Relaxed structures from a DFT study of Ca on In's site at the coherent twin boundary on (111) in InP (F-43m); a rotation twin

They can include metastable forms, forms that only their symmetry keeps from distorting, and reference structures, such as a clean host or a free molecule. Many lattices were held, and may come from another functional. Learned potentials proposed many of the starting structures, and made any amorphous part.

A periodic cell with the fault and a point defect at one site (1 Ca, 119 In and 120 P atoms, charge -1), relaxed in r2SCAN:
240
Lattice="12.6145 -7.283 0 0 14.566 0 0 0 34.3467" pbc="T T T"
Ca 0 0 0.007
In 8.409 0.001 -0.003
In 4.205 7.283 -0.003
P 6.31 -3.643 2.568
P 10.52 -3.643 2.564
P 4.199 -0.007 2.563
P 8.409 0 2.577
P 2.094 3.64 2.564
P 6.304 3.64 2.568
P 10.509 3.649 2.563
P 0 7.286 2.568
P 4.205 7.283 2.577
P 8.415 7.276 2.564
P 2.106 10.932 2.563
P 0 -0.001 2.742
In 8.419 -4.861 3.412
In 6.3 -1.212 3.418
In 10.515 -1.221 3.418
In 4.196 2.422 3.412
In 8.415 2.433 3.418
In 2.1 6.062 3.418
In 6.315 6.07 3.418
In 0 9.721 3.412
In 4.2 9.716 3.418
In 2.099 -1.212 3.472
In 0 2.422 3.471
In 10.516 6.071 3.472
P 8.413 -4.857 5.998
P 2.127 -1.228 6.048
P 6.311 -1.219 6.002
P 10.514 -1.208 6.002
P 4.201 2.426 5.998
P 8.403 2.427 6.002
P 0 2.456 6.048
P 2.1 6.075 6.002
P 6.303 6.063 6.003
P 10.488 6.055 6.048
P 0 9.714 5.998
P 4.212 9.709 6.002
In 10.514 -6.07 6.864
In 4.224 -2.439 6.886
In 8.416 -2.429 6.856
In 2.101 1.212 6.864
In 6.303 1.209 6.855
In 10.51 1.22 6.855
In 8.392 4.845 6.886
In 0 4.877 6.886
In 4.199 4.854 6.856
In 2.105 8.503 6.855
In 6.312 8.492 6.856
In 0 12.14 6.864
P 8.413 -2.428 9.445
P 6.305 1.212 9.445
P 10.511 1.217 9.445
P 4.202 4.855 9.445
P 2.104 8.499 9.445
P 6.309 8.494 9.445
P 10.511 -6.068 9.452
P 4.214 -2.433 9.468
P 2.103 1.214 9.452
P 0 4.865 9.468
P 8.401 4.85 9.468
P 0 12.137 9.452
In 8.409 -4.855 10.3
In 2.104 -1.215 10.299
In 6.314 -1.213 10.305
In 10.508 -1.208 10.305
In 0 2.429 10.299
In 4.205 2.428 10.3
In 8.407 2.421 10.305
In 2.107 6.075 10.305
In 6.3 6.07 10.305
In 10.511 6.068 10.299
In 0 9.71 10.3
In 4.208 9.704 10.305
P 8.409 -4.855 12.877
P 2.103 -1.214 12.877
P 6.31 -1.213 12.882
P 10.51 -1.212 12.882
P 0 2.428 12.878
P 4.206 2.428 12.877
P 8.41 2.425 12.882
P 2.105 6.071 12.882
P 6.305 6.07 12.882
P 10.512 6.069 12.877
P 0 9.71 12.877
P 4.205 9.708 12.882
In 6.307 -3.641 13.733
In 10.512 -3.642 13.731
In 0 0 13.732
In 4.205 0 13.731
In 8.41 0 13.741
In 2.103 3.641 13.732
In 6.308 3.642 13.733
In 10.513 3.642 13.731
In 0 7.283 13.733
In 4.205 7.283 13.741
In 8.41 7.283 13.731
In 2.102 10.924 13.731
P 6.307 -3.641 16.308
P 10.512 -3.642 16.307
P 0 0 16.308
P 4.205 0 16.307
P 8.41 0 16.315
P 2.103 3.641 16.307
P 6.308 3.642 16.308
P 10.513 3.642 16.307
P 0 7.282 16.308
P 4.205 7.283 16.315
P 8.41 7.283 16.307
P 2.102 10.925 16.307
In 10.512 -6.069 17.166
In 4.204 -2.427 17.166
In 8.41 -2.429 17.166
In 2.102 1.214 17.166
In 6.306 1.215 17.166
In 10.514 1.215 17.166
In 0 4.855 17.166
In 4.205 4.854 17.166
In 8.41 4.856 17.166
In 2.101 8.498 17.166
In 6.309 8.498 17.166
In 0 12.138 17.165
P 10.512 -6.069 19.738
P 4.204 -2.427 19.739
P 8.409 -2.429 19.739
P 2.103 1.214 19.739
P 6.307 1.215 19.739
P 10.514 1.214 19.739
P 0 4.855 19.739
P 4.206 4.854 19.739
P 8.41 4.856 19.739
P 2.101 8.497 19.739
P 6.308 8.498 19.738
P 0 12.138 19.738
In 8.41 -4.856 20.601
In 2.102 -1.214 20.599
In 6.307 -1.213 20.596
In 10.511 -1.215 20.597
In 0 2.427 20.599
In 4.204 2.427 20.601
In 8.411 2.427 20.596
In 2.104 6.069 20.597
In 6.307 6.071 20.596
In 10.513 6.069 20.599
In 0 9.711 20.601
In 4.204 9.71 20.596
P 8.408 -4.854 23.17
P 2.101 -1.213 23.168
P 6.308 -1.21 23.165
P 10.509 -1.215 23.165
P 0 2.426 23.168
P 4.207 2.429 23.17
P 8.413 2.425 23.165
P 2.106 6.068 23.165
P 6.307 6.073 23.165
P 10.513 6.07 23.168
P 0 9.708 23.17
P 4.202 9.708 23.165
In 6.301 -3.638 24.027
In 10.513 -3.642 24.035
In 0 0 24.04
In 4.204 -0.001 24.034
In 8.409 0 24.039
In 2.102 3.641 24.035
In 6.313 3.645 24.027
In 10.512 3.642 24.034
In 0 7.276 24.027
In 4.205 7.283 24.039
In 8.41 7.282 24.034
In 2.103 10.925 24.034
P 6.291 -3.632 26.599
P 10.512 -3.644 26.608
P 0 0 26.614
P 4.203 0.002 26.607
P 8.41 0 26.616
P 2.103 3.639 26.608
P 10.515 3.643 26.607
P 6.324 3.651 26.599
P 0 7.264 26.599
P 4.205 7.283 26.616
P 8.413 7.285 26.607
P 2.1 10.926 26.607
In 8.394 -4.846 27.448
In 4.222 2.437 27.447
In 0 9.692 27.447
In 2.102 -1.213 27.483
In 6.303 -1.209 27.478
In 10.511 -1.22 27.478
In 0.001 2.427 27.484
In 8.417 2.43 27.478
In 2.105 6.062 27.478
In 6.313 6.074 27.478
In 10.513 6.07 27.484
In 4.199 9.713 27.478
P 8.382 -4.839 30.005
P 2.094 -1.209 30.046
P 6.299 -1.208 30.046
P 10.512 -1.224 30.047
P 0 2.417 30.047
P 4.234 2.444 30.004
P 8.42 2.433 30.046
P 2.103 6.058 30.047
P 6.317 6.075 30.046
P 10.522 6.075 30.047
P 0.001 9.678 30.004
P 4.196 9.716 30.047
In 10.473 -6.046 30.896
In 4.192 -2.42 30.917
In 8.4 -2.426 30.906
In 2.143 1.237 30.895
In 6.314 1.222 30.905
In 10.517 1.205 30.906
In 0.001 4.841 30.917
In 4.216 4.857 30.905
In 8.423 4.863 30.917
In 2.099 8.488 30.906
In 6.302 8.505 30.906
In 0.001 12.092 30.896
P 10.391 -5.999 33.424
P 2.223 1.284 33.423
P 0 11.999 33.424
P 4.192 -2.42 33.489
P 8.381 -2.404 33.478
P 6.342 1.228 33.478
P 10.506 1.177 33.478
P 0 4.84 33.49
P 4.234 4.879 33.477
P 8.423 4.863 33.489
P 2.108 8.46 33.478
P 6.272 8.51 33.478
In 6.293 -3.633 34.333
In 10.473 -3.634 34.318
In 4.231 0.03 34.318
In 2.142 3.649 34.318
In 10.525 3.604 34.318
In 6.322 3.651 34.333
In 0 7.266 34.333
In 8.384 7.313 34.318
In 2.09 10.887 34.318
